Relaxed surfaces of Hf2SiAs3 (P-4m2)

Miller indices refer to the conventional cell with roughly a = 3.6 Å, c = 8.2 Å. A slab's termination, or an adsorbate's site, needn't be the most stable one. Unless it was free, the lattice is the bulk crystal's, which may come from another functional.

A (001) slab (3 As, 2 Hf and 1 Si atoms), relaxed in RPBE:
6
Lattice="3.6884 0 0 0 3.6884 0 0 0 21.369" pbc="T T F"
As 0 1.844 7.576
Hf 1.844 0 8.513
Si 0 0 10.684
As 1.844 1.844 10.684
Hf 0 1.844 12.856
As 1.844 0 13.793

A (001) slab with H added as an adsorbate (6 As, 1 H, 4 Hf and 2 Si atoms), relaxed in RPBE with the first 8 atoms held:
13
Lattice="3.6884 3.6884 0 -3.6884 3.6884 0 0 0 21.369" pbc="T T F"
As 0 1.844 6.326
As 0 5.533 6.326
Hf -1.844 3.688 7.263
Hf 1.844 3.688 7.263
Si 0 0 9.434
As -1.844 1.844 9.434
As 1.844 1.844 9.434
Si 0 3.688 9.434
Hf 0 1.845 11.597
Hf 0 5.533 11.597
As -1.845 3.689 12.583
As 1.845 3.689 12.606
H -1.843 3.695 14.108

A (001) slab with CO added as an adsorbate (6 As, 1 C, 4 Hf, 1 O and 2 Si atoms), relaxed in RPBE with the first 8 atoms held:
14
Lattice="3.6884 3.6884 0 -3.6884 3.6884 0 0 0 21.369" pbc="T T F"
As 0 1.844 6.326
As 0 5.533 6.326
Hf -1.844 3.688 7.263
Hf 1.844 3.688 7.263
Si 0 0 9.434
As -1.844 1.844 9.434
As 1.844 1.844 9.434
Si 0 3.688 9.434
Hf -0.001 5.533 11.614
Hf -0.001 1.844 11.678
As -1.845 3.688 12.571
As 1.843 3.689 12.571
C -0.002 1.844 13.977
O -0.003 1.844 15.129
